Relaxed structures: Zn0.1875Cd0.8125Se/Zn0.625Mg0.375S0.1875Se0.8125 on InP(001)

Each layer is strained to the substrate's lattice, and an alloy is one quasirandom cell.

Bulk Zn0.625Mg0.375S0.1875Se0.8125, strained in its (001) plane (6 Mg, 3 S, 13 Se and 10 Zn atoms), relaxed in r2SCAN+rVV10:
32
Lattice="8.3226 0 0 0 8.3226 0 0 0 10.9143" pbc="T T T"
Zn 8.308 4.196 0.713
Zn 4.181 4.253 0.668
Zn 4.134 8.234 0.707
Zn 0.036 8.285 0.75
S 2.094 8.23 1.941
Se 2.095 4.245 2.007
Se 6.236 8.311 2.023
Se 6.233 4.172 2.076
Mg 2.08 1.98 3.276
Zn 2.09 6.332 3.313
Zn 6.229 2.04 3.389
Zn 6.253 6.28 3.398
Se 4.188 1.991 4.745
Se 0.033 6.319 4.695
Se 4.143 6.32 4.691
Se 8.284 1.999 4.751
Mg 4.164 4.167 6.084
Mg 8.32 4.18 6.115
Zn 0.037 8.29 6.161
Zn 4.123 8.294 6.152
S 2.087 8.312 7.42
Se 2.093 4.179 7.541
Se 6.23 8.256 7.49
Se 6.227 4.246 7.58
Mg 2.084 1.998 8.85
Mg 6.239 2.073 8.927
Mg 2.141 6.338 8.902
Zn 6.165 6.282 8.968
S 4.208 6.267 10.292
Se 8.264 6.263 10.271
Se 0.025 2.061 10.362
Se 4.139 2.061 10.368

A superlattice of the two layers (20 Cd, 7 Mg, 4 S, 44 Se and 21 Zn atoms), relaxed in r2SCAN:
96
Lattice="8.3226 0 0 0 8.3226 0 0 0 35.0538" pbc="T T T"
Zn 8.304 0.003 0.727
Cd 0.004 4.165 0.694
Cd 4.159 4.176 0.77
Cd 4.169 8.317 0.805
Se 1.934 0.002 2.225
Se 6.381 8.314 2.248
Se 2.05 4.161 2.339
Se 6.274 4.166 2.333
Cd 1.992 2.048 3.899
Cd 6.332 2.055 3.898
Cd 1.989 6.275 3.897
Cd 6.334 6.264 3.912
Se 4.162 2.072 5.382
Se 4.158 6.249 5.384
Se 0.001 2.079 5.644
Se 0.005 6.241 5.649
Zn 0.004 0 6.993
Cd 4.163 -0.001 6.985
Zn 0.006 4.159 7.003
Cd 4.163 4.16 6.986
Se 1.972 8.321 8.446
Se 6.356 8.321 8.444
Se 1.969 4.162 8.472
Se 6.361 4.162 8.469
Cd 2.012 2.065 10.074
Cd 6.317 2.064 10.072
Cd 2.011 6.256 10.08
Cd 6.318 6.257 10.077
Se 4.165 2.082 11.586
Se 4.166 6.239 11.592
Se 0.003 1.971 11.785
Se 0.002 6.353 11.794
Cd 4.162 0.002 13.205
Cd 4.169 4.158 13.203
Zn 0.006 0.006 13.258
Cd 8.319 4.158 13.255
Se 1.989 0.008 14.716
Se 6.341 0.016 14.708
Se 6.225 4.145 14.843
Se 2.102 4.153 14.824
Cd 6.25 2.035 16.419
Cd 2.077 2.051 16.4
Cd 2.065 6.27 16.371
Cd 6.259 6.286 16.363
Se 0.012 2.071 18.04
Se 4.154 2.059 18.024
Se 8.318 6.246 18.003
Se 4.167 6.261 17.977
Zn 4.176 4.183 19.317
Zn 8.309 4.175 19.346
Zn 0.05 8.301 19.359
Zn 4.114 8.298 19.356
Se 6.242 0.006 20.64
S 2.083 8.263 20.592
Se 2.088 4.214 20.653
Se 6.236 4.16 20.712
Zn 2.087 6.33 21.932
Mg 2.069 1.982 21.955
Zn 6.237 2.04 22.039
Zn 6.249 6.288 22.017
Se 0.027 6.323 23.32
Se 4.141 6.322 23.313
Se 4.192 2.003 23.392
Se 8.277 2.006 23.416
Mg 4.17 4.185 24.725
Mg 8.305 4.199 24.756
Zn 0.035 8.286 24.808
Zn 4.12 8.295 24.782
Se 6.223 8.247 26.124
S 2.091 8.301 26.056
Se 2.09 4.175 26.164
Se 6.222 4.232 26.226
Mg 2.091 1.992 27.473
Mg 2.153 6.324 27.532
Mg 6.23 2.05 27.571
Zn 6.164 6.275 27.604
S 4.205 6.265 28.928
Se 8.274 6.27 28.888
Se 0.03 2.05 28.977
Se 4.13 2.056 29.003
Zn 8.314 4.195 30.228
Zn 4.176 4.252 30.221
Zn 4.128 8.231 30.265
Zn 0.037 8.284 30.298
Se 2.077 4.252 31.547
S 2.091 8.231 31.507
Se 6.253 4.175 31.596
Se 6.234 8.31 31.578
Mg 2.074 1.996 32.818
Zn 6.248 2.06 32.923
Zn 2.06 6.326 32.881
Zn 6.263 6.264 32.94
Se 4.193 2.077 34.243
Se 4.147 6.257 34.214
Se 8.289 1.962 34.291
Se 0.013 6.364 34.285
